Relaxed structures from a DFT study of the etch step (*N)2SiF2 + H2O(g) → (*N)SiF2(OH) + *NH (H2O breaking the Si-N back bond; once the site has reacted with 1 HF; the site also has a dative bond to *NH2) on β-Si3N4(0001) with 6.0 NH2 and 6.0 NH per nm²

They can include metastable forms and reference structures, such as a clean host or a free molecule. Learned potentials proposed many of the starting structures, and made any amorphous part.

A slab (F2H46N68OSi45), relaxed in r2SCAN+rVV10 with the first 60 atoms held:
162
Lattice="13.1581 0 0 -6.5791 11.3953 0 0 0 25" pbc="T T F"
H 10.907 0.976 6
H 6.859 1.361 6
H 1.971 1.461 6
H 4.328 4.775 6
H 0.28 5.159 6
H 8.55 5.26 6
H -2.251 8.573 6
H 6.859 8.958 6
H 1.971 9.058 6
H 4.546 1.866 6.36
H -0.657 2.727 6.36
H 9.269 3.005 6.359
H -2.033 5.664 6.36
H 5.922 6.525 6.36
H 2.689 6.803 6.359
H 4.546 9.463 6.36
H -0.657 10.323 6.36
H -3.89 10.602 6.359
N 8.772 0 7.197
Si 10.487 0.212 7.197
Si 7.731 1.379 7.197
Si 1.52 2.207 7.197
N -0.203 2.392 7.197
N 4.609 2.426 7.197
N 8.752 2.779 7.197
N 2.193 3.798 7.197
Si 3.908 4.011 7.197
Si 1.152 5.177 7.197
Si 8.099 6.006 7.197
N -1.97 6.225 7.197
N 6.376 6.191 7.197
N 2.173 6.577 7.197
N -4.386 7.597 7.197
Si -2.672 7.809 7.197
Si 7.731 8.975 7.197
Si 1.52 9.804 7.197
N -0.203 9.989 7.197
N 4.609 10.023 7.197
N -4.406 10.375 7.197
N 4.386 0 8.649
N 10.985 1.02 8.649
N 1.97 1.372 8.649
N 6.783 1.406 8.649
Si 5.059 1.591 8.649
Si -1.152 2.42 8.649
Si 9.251 3.586 8.649
N -2.193 3.799 8.649
N 4.406 4.818 8.649
N 0.203 5.205 8.649
N 8.549 5.171 8.649
Si -1.52 5.389 8.649
Si 5.427 6.218 8.649
Si 2.672 7.384 8.649
N 4.386 7.597 8.649
N -2.173 8.617 8.649
N 1.97 8.969 8.649
N 6.782 9.003 8.649
Si 5.059 9.188 8.649
Si -1.152 10.017 8.649
Si -3.908 11.183 8.649
N 8.766 0.003 10.127
Si 10.486 0.2 10.098
Si 7.734 1.394 10.103
Si 1.504 2.215 10.092
N -0.221 2.405 10.092
N 4.631 2.422 10.094
N 8.761 2.794 10.096
Si 3.918 4 10.117
Si 1.158 5.191 10.12
Si 8.086 6.003 10.1
N -1.939 6.212 10.101
N 6.359 6.179 10.09
N 2.178 6.594 10.095
N -4.38 7.588 10.129
Si -2.659 7.795 10.105
Si 7.745 8.979 10.099
Si 1.505 9.807 10.099
N -0.217 9.986 10.094
N 4.619 10.015 10.091
N -4.381 10.367 10.087
N 2.195 3.805 10.176
N 2.003 1.333 11.447
Si -1.171 2.406 11.543
Si 5.419 6.218 11.55
Si 2.685 7.416 11.541
Si 5.093 9.196 11.55
Si -3.894 11.174 11.547
N 10.975 1.004 11.552
N 6.791 1.431 11.559
Si 5.067 1.583 11.552
Si 9.249 3.605 11.555
N 4.403 4.805 11.585
N 0.239 5.212 11.609
N 8.537 5.177 11.553
Si -1.495 5.382 11.565
N 4.399 7.611 11.629
N -2.158 8.596 11.558
N 1.958 8.979 11.553
N 6.808 9.021 11.552
Si -1.15 9.999 11.562
N -2.187 3.801 11.651
N -2.175 11.384 11.662
H 2.168 1.939 12.24
N -0.194 2.41 12.943
N 4.506 2.449 12.923
N 8.754 2.729 12.938
N -2.058 6.242 12.932
N 6.448 6.27 12.902
N 2.244 6.523 12.922
N -0.143 10.002 12.942
N 4.582 10.063 12.931
N -4.427 10.352 12.941
Si 10.474 0.227 13.022
Si 7.72 1.369 13.019
Si 8.129 6.031 13.006
Si -2.682 7.842 13.027
Si 7.727 8.982 13.028
Si 1.55 9.808 13.02
H 0.309 1.546 13.112
Si 3.97 4.067 13.097
Si 1.17 5.208 13.083
N 8.768 0.007 13.178
N -4.38 7.617 13.185
H 9.5 2.704 13.631
N 2.267 3.933 13.575
H -2.536 5.614 13.581
H 3.021 6.485 13.581
H 6.101 6.936 13.592
H 4.203 9.43 13.634
H -0.501 10.661 13.632
H 4.233 1.8 13.651
H -3.788 10.456 13.722
H -0.734 2.66 13.759
H -0.686 5.991 14.233
N 6.717 1.314 14.426
N 4.597 4.948 14.433
H 5.584 5.154 14.445
N 8.668 5.188 14.415
N -2.208 8.705 14.439
N 6.726 8.891 14.434
N 2.131 8.981 14.419
N 10.879 1.081 14.478
F 2.05 1.356 14.517
H 8.353 4.238 14.548
N 0.133 5.433 14.477
H 1.857 8.019 14.547
H 6.104 2.096 14.609
H -1.228 8.892 14.586
H 6.099 9.663 14.604
H 11.828 1.128 14.82
Si 1.922 2.901 14.889
H 10.262 0.848 15.245
H 0.64 5.914 15.215
H 7.19 1.028 15.272
H 0.11 3.964 15.329
H 4.26 4.647 15.335
H 8.626 5.718 15.274
H -2.668 8.421 15.292
H 7.234 8.654 15.276
H 2.086 9.502 15.283
O 0.539 3.124 15.674
F 3.118 3.012 15.952

A slab (F2H46N68OSi45), relaxed in r2SCAN+rVV10 with the first 60 atoms held:
162
Lattice="13.1581 0 0 -6.5791 11.3953 0 0 0 25" pbc="T T F"
H 10.907 0.976 6
H 6.859 1.361 6
H 1.971 1.461 6
H 4.328 4.775 6
H 0.28 5.159 6
H 8.55 5.26 6
H -2.251 8.573 6
H 6.859 8.958 6
H 1.971 9.058 6
H 4.546 1.866 6.36
H -0.657 2.727 6.36
H 9.269 3.005 6.359
H -2.033 5.664 6.36
H 5.922 6.525 6.36
H 2.689 6.803 6.359
H 4.546 9.463 6.36
H -0.657 10.323 6.36
H -3.89 10.602 6.359
N 8.772 0 7.197
Si 10.487 0.212 7.197
Si 7.731 1.379 7.197
Si 1.52 2.207 7.197
N -0.203 2.392 7.197
N 4.609 2.426 7.197
N 8.752 2.779 7.197
N 2.193 3.798 7.197
Si 3.908 4.011 7.197
Si 1.152 5.177 7.197
Si 8.099 6.006 7.197
N -1.97 6.225 7.197
N 6.376 6.191 7.197
N 2.173 6.577 7.197
N -4.386 7.597 7.197
Si -2.672 7.809 7.197
Si 7.731 8.975 7.197
Si 1.52 9.804 7.197
N -0.203 9.989 7.197
N 4.609 10.023 7.197
N -4.406 10.375 7.197
N 4.386 0 8.649
N 10.985 1.02 8.649
N 1.97 1.372 8.649
N 6.783 1.406 8.649
Si 5.059 1.591 8.649
Si -1.152 2.42 8.649
Si 9.251 3.586 8.649
N -2.193 3.799 8.649
N 4.406 4.818 8.649
N 0.203 5.205 8.649
N 8.549 5.171 8.649
Si -1.52 5.389 8.649
Si 5.427 6.218 8.649
Si 2.672 7.384 8.649
N 4.386 7.597 8.649
N -2.173 8.617 8.649
N 1.97 8.969 8.649
N 6.782 9.003 8.649
Si 5.059 9.188 8.649
Si -1.152 10.017 8.649
Si -3.908 11.183 8.649
N 8.768 0.002 10.129
Si 10.487 0.2 10.099
Si 7.738 1.395 10.103
Si 1.498 2.213 10.091
N -0.226 2.402 10.094
N 4.631 2.422 10.092
N 8.761 2.798 10.099
Si 3.917 4 10.115
Si 1.158 5.187 10.122
Si 8.083 6.003 10.101
N -1.937 6.216 10.101
N 6.357 6.183 10.093
N 2.179 6.59 10.092
N 8.773 7.59 10.131
Si -2.662 7.795 10.102
Si 7.742 8.982 10.1
Si 1.509 9.804 10.1
N -0.214 9.985 10.091
N 4.617 10.014 10.091
N -4.377 10.365 10.089
N 2.196 3.798 10.172
N 1.988 1.323 11.45
Si -1.177 2.409 11.546
Si 2.678 7.4 11.547
Si -3.879 11.18 11.535
N 10.978 1.001 11.554
N 6.796 1.429 11.557
Si 5.076 1.592 11.551
Si 9.248 3.612 11.561
N 4.399 4.804 11.582
N 0.242 5.193 11.604
N 8.537 5.185 11.557
Si -1.485 5.386 11.567
Si 5.415 6.216 11.554
N 4.395 7.61 11.635
N -2.175 8.616 11.55
N 1.957 8.971 11.554
N 6.805 9.054 11.561
Si 5.082 9.197 11.553
Si -1.146 10.002 11.556
N -2.188 3.807 11.653
N -2.168 11.39 11.657
H 2.141 1.952 12.231
N 4.52 2.455 12.918
N 8.752 2.731 12.941
N -2.049 6.266 12.916
N 6.449 6.277 12.904
N 2.229 6.49 12.912
N -0.149 10.002 12.941
N 4.571 10.063 12.937
Si 10.465 0.23 13.023
Si 7.719 1.369 13.021
N -0.207 2.387 12.954
Si 8.133 6.05 13.007
Si -2.679 7.844 13.015
Si 7.719 9.006 13.034
Si 1.545 9.799 13.02
N -4.407 10.402 12.99
Si 3.952 4.062 13.09
Si 1.147 5.177 13.108
N 8.762 0 13.178
H 0.148 1.473 13.199
N -4.382 7.649 13.178
H 4.192 1.799 13.621
H 9.496 2.704 13.636
N 2.245 3.876 13.561
H -2.429 5.637 13.622
H 2.971 6.498 13.609
H 6.091 6.928 13.601
H 4.174 9.427 13.628
H -3.606 10.239 13.609
H -0.491 10.684 13.617
H -0.663 2.831 13.74
H 2.022 0.528 14.001
N 6.713 1.302 14.422
N 4.563 4.945 14.428
N 8.672 5.216 14.419
N 0.091 5.334 14.437
H -0.588 6.078 14.42
N -2.237 8.745 14.417
N 6.722 8.922 14.438
N 2.114 8.96 14.417
N 10.846 1.09 14.48
H 8.358 4.264 14.548
H 5.551 5.141 14.465
O 2.34 1.223 14.624
H 6.071 2.064 14.592
H 1.795 8.012 14.56
H -1.263 8.957 14.573
H 6.057 9.666 14.588
H 11.789 1.235 14.805
Si 1.973 2.771 14.832
H 10.26 0.813 15.256
H 7.182 1.03 15.274
H 4.189 4.681 15.327
H 8.617 5.743 15.279
H -2.707 8.479 15.271
H 7.228 8.714 15.289
H 2.078 9.49 15.276
H 0.372 5.075 15.367
F 0.554 2.86 15.553
F 2.947 3.166 16.042
